Relaxed structures: Im-3m W(110) on Fd-3m Ge(110)

6 cells of W(110) on 2 of Ge(110), with [1-1-1] along [001]; the film is strained by +3.4% and +3.4% in the plane and −2.5% along its normal. The learned potential PET-MAD placed the film on the substrate, for up to three pairs of terminations. DFT then relaxed up to 6 Å on each side of the interface, with the rest of the substrate held and the rest of the film rigid, and the same atoms of each slab alone.

The strained slab of Im-3m W(110) alone (W36), relaxed in r2SCAN+rVV10:
36
Lattice="0 5.658 0 -8.0016 0 0 0 0 24" pbc="T T F"
W -5.007 0.708 6.65
W -7.674 1.651 6.65
W -2.339 2.594 6.65
W -5.007 3.537 6.65
W -7.674 4.48 6.65
W -2.34 5.423 6.65
W -1.006 0.707 8.722
W -3.673 1.65 8.722
W -6.34 2.593 8.722
W -1.006 3.536 8.722
W -3.673 4.479 8.722
W -6.34 5.422 8.722
W -5.007 0.707 10.925
W -7.674 1.65 10.925
W -2.34 2.593 10.925
W -5.007 3.536 10.925
W -7.674 4.479 10.925
W -2.34 5.422 10.925
W -1.007 0.707 13.09
W -3.674 1.65 13.09
W -6.341 2.593 13.09
W -1.007 3.536 13.09
W -3.674 4.479 13.09
W -6.341 5.422 13.09
W -5.004 0.708 15.273
W -7.671 1.651 15.273
W -2.337 2.594 15.273
W -5.004 3.537 15.273
W -7.671 4.48 15.273
W -2.337 5.423 15.273
W -1 0.707 17.356
W -3.667 1.65 17.356
W -6.335 2.592 17.356
W -1 3.535 17.356
W -3.667 4.479 17.356
W -6.335 5.421 17.356
